Relaxed structures from a DFT study of the reaction Al(CH3)3(g) + H* → Al(CH3)2* + CH4(g) (exchange with a surface group; the molecule's C atom bonds to the surface group's H atom, and the rest of the molecule stays on the surface) at a surface P atom on H-covered InP(001)-2×2

They can include metastable forms and reference structures, such as a clean host or a free molecule. Learned potentials proposed many of the starting structures, and made any amorphous part.

A slab (AlC3H25In24P32), relaxed in r2SCAN+rVV10 with the first 28 atoms held:
85
Lattice="11.7716 0 0 0 11.7716 0 0 0 27.5" pbc="T T F"
H 0.703 0.703 6
H 6.588 0.703 6
H 2.24 2.24 6
H 8.126 2.24 6
H 5.183 5.183 6
H 11.069 5.183 6
H 0.703 6.588 6
H 6.588 6.588 6
H 2.24 8.126 6
H 8.126 8.126 6
H 5.183 11.069 6
H 11.069 11.069 6
P 1.472 1.472 6.929
P 7.357 1.472 6.929
P 4.414 4.414 6.929
P 10.3 4.414 6.929
P 1.472 7.357 6.929
P 7.357 7.357 6.929
P 4.414 10.3 6.929
P 10.3 10.3 6.929
In 2.943 0 8.4
In 8.829 0 8.4
In 0 2.943 8.4
In 5.886 2.943 8.4
In 2.943 5.886 8.4
In 8.829 5.886 8.4
In 0 8.829 8.4
In 5.886 8.829 8.4
P 4.462 1.456 9.872
P 10.237 1.564 9.882
P 7.449 4.347 9.863
P 1.452 4.464 9.872
P 10.355 7.336 9.873
P 4.347 7.451 9.878
P 1.559 10.237 9.862
P 7.338 10.352 9.866
In 5.919 5.908 11.136
In 0.041 0.029 11.152
In 2.992 2.998 11.223
In 8.897 8.902 11.209
In 5.924 0.035 11.469
In 8.885 3.021 11.538
In 0.039 5.913 11.481
In 2.996 8.911 11.531
P 7.411 7.379 12.527
P 1.528 1.478 12.569
P 4.474 4.465 12.585
P 10.363 10.36 12.594
P 7.391 1.514 13.058
P 10.363 4.472 13.098
P 1.495 7.414 13.061
P 4.465 10.379 13.074
In 6.045 8.686 14.211
In 9.118 0 14.287
In 0.117 2.719 14.274
In 5.67 3.03 14.295
In 3.163 5.836 14.256
In 8.815 6.2 14.282
In 11.569 8.951 14.321
In 2.916 0.275 14.35
P 2.257 3.697 15.463
P 6.674 5.188 15.457
P 8.156 9.607 15.451
P 0.739 11.116 15.499
P 5.116 6.771 15.626
P 10.95 0.911 15.825
P 3.827 2.151 15.843
P 9.702 8.038 15.829
H 3.251 9.384 16.063
H 4.766 10.137 16.593
H 1.924 4.056 16.79
H 6.943 4.952 16.827
H 7.771 9.912 16.778
H 1.053 10.799 16.839
C 3.908 9.542 16.929
H 2.058 6.72 17.499
H 3.354 10.169 17.638
Al 4.4 7.802 17.8
C 2.826 6.709 18.284
H 3.083 5.662 18.473
H 6.87 8.249 18.488
C 5.996 7.779 18.951
H 6.292 6.762 19.227
H 2.34 7.081 19.193
H 5.814 8.313 19.891

A slab (AlC3H25In24P32), relaxed in r2SCAN+rVV10 with the first 28 atoms held:
85
Lattice="11.7716 0 0 0 11.7716 0 0 0 27.5" pbc="T T F"
H 0.703 0.703 6
H 6.588 0.703 6
H 2.24 2.24 6
H 8.126 2.24 6
H 5.183 5.183 6
H 11.069 5.183 6
H 0.703 6.588 6
H 6.588 6.588 6
H 2.24 8.126 6
H 8.126 8.126 6
H 5.183 11.069 6
H 11.069 11.069 6
P 1.472 1.472 6.929
P 7.357 1.472 6.929
P 4.414 4.414 6.929
P 10.3 4.414 6.929
P 1.472 7.357 6.929
P 7.357 7.357 6.929
P 4.414 10.3 6.929
P 10.3 10.3 6.929
In 2.943 0 8.4
In 8.829 0 8.4
In 0 2.943 8.4
In 5.886 2.943 8.4
In 2.943 5.886 8.4
In 8.829 5.886 8.4
In 0 8.829 8.4
In 5.886 8.829 8.4
P 4.465 1.453 9.886
P 10.239 1.56 9.869
P 7.45 4.348 9.862
P 1.457 4.462 9.868
P 10.354 7.337 9.883
P 4.345 7.452 9.869
P 1.563 10.237 9.868
P 7.338 10.353 9.868
In 0.045 0.037 11.144
In 5.91 5.906 11.127
In 2.996 3.007 11.232
In 8.89 8.9 11.216
In 5.933 0.026 11.488
In 8.894 3.011 11.521
In 0.05 5.908 11.481
In 3.007 8.906 11.532
P 7.368 7.399 12.525
P 1.484 1.525 12.571
P 4.478 4.475 12.594
P 10.364 10.37 12.586
P 7.412 1.514 13.06
P 10.37 4.452 13.075
P 1.536 7.386 13.06
P 4.471 10.359 13.098
In 8.757 6.116 14.209
In 9.147 0.014 14.296
In 2.917 0.312 14.277
In 0.121 2.757 14.349
In 5.7 3.045 14.289
In 3.248 5.863 14.319
In 5.987 8.603 14.281
In 11.654 8.98 14.258
P 8.134 9.623 15.437
P 2.301 3.694 15.481
P 6.656 5.205 15.472
P 0.782 11.112 15.487
P 9.69 8.041 15.607
P 3.861 2.128 15.812
P 5.105 6.775 15.844
P 10.981 0.89 15.859
H 11.665 5.531 16.103
H 10.173 4.695 16.572
H 1.983 4.013 16.819
H 7.039 4.912 16.802
H 7.866 9.863 16.807
H 1.103 10.754 16.817
C 10.984 5.336 16.942
H 11.542 4.739 17.673
H 0.848 8.239 17.703
Al 10.333 7.026 17.808
C 0.015 8.217 18.417
H 7.868 7.553 18.502
H 11.456 9.251 18.561
H 8.249 5.871 18.826
C 8.662 6.885 18.853
H 0.436 7.886 19.374
H 8.828 7.129 19.906

A slab (AlC2H21In24P32), relaxed in r2SCAN+rVV10 with the first 28 atoms held:
80
Lattice="11.7716 0 0 0 11.7716 0 0 0 27.5" pbc="T T F"
H 0.703 0.703 6
H 6.588 0.703 6
H 2.24 2.24 6
H 8.126 2.24 6
H 5.183 5.183 6
H 11.069 5.183 6
H 0.703 6.588 6
H 6.588 6.588 6
H 2.24 8.126 6
H 8.126 8.126 6
H 5.183 11.069 6
H 11.069 11.069 6
P 1.472 1.472 6.929
P 7.357 1.472 6.929
P 4.414 4.414 6.929
P 10.3 4.414 6.929
P 1.472 7.357 6.929
P 7.357 7.357 6.929
P 4.414 10.3 6.929
P 10.3 10.3 6.929
In 2.943 0 8.4
In 8.829 0 8.4
In 0 2.943 8.4
In 5.886 2.943 8.4
In 2.943 5.886 8.4
In 8.829 5.886 8.4
In 0 8.829 8.4
In 5.886 8.829 8.4
P 4.463 1.455 9.876
P 10.233 1.567 9.877
P 7.45 4.347 9.864
P 1.453 4.467 9.873
P 10.357 7.335 9.874
P 4.344 7.454 9.873
P 1.559 10.238 9.86
P 7.336 10.352 9.872
In 0.035 0.029 11.138
In 5.913 5.912 11.132
In 3.004 3.012 11.225
In 8.896 8.899 11.211
In 5.937 0.05 11.482
In 8.888 3.02 11.545
In 0.027 5.904 11.488
In 2.995 8.91 11.524
P 1.514 1.493 12.546
P 7.445 7.336 12.522
P 4.504 4.454 12.593
P 10.366 10.357 12.589
P 7.387 1.531 13.071
P 10.354 4.477 13.107
P 1.495 7.421 13.059
P 4.46 10.373 13.076
In 6.063 8.658 14.14
In 3.139 5.804 14.216
In 9.118 0.012 14.264
In 2.92 0.319 14.305
In 0.1 2.719 14.258
In 11.545 8.935 14.318
In 5.795 3.173 14.373
In 8.686 6.072 14.36
P 8.154 9.595 15.43
P 2.263 3.678 15.452
P 0.755 11.109 15.469
P 5.224 6.609 15.574
P 10.96 0.898 15.814
P 3.861 2.164 15.799
P 6.809 5.064 15.817
P 9.677 8.006 15.798
H 3.206 9.254 16.273
H 1.927 4.043 16.777
H 7.783 9.931 16.757
H 1.083 10.809 16.812
C 3.774 9.386 17.199
H 4.181 10.403 17.199
Al 5.172 8.034 17.392
H 3.064 9.337 18.031
H 7.446 7.548 18.424
C 6.479 7.877 18.814
H 6.624 8.818 19.349
H 6.166 7.127 19.547
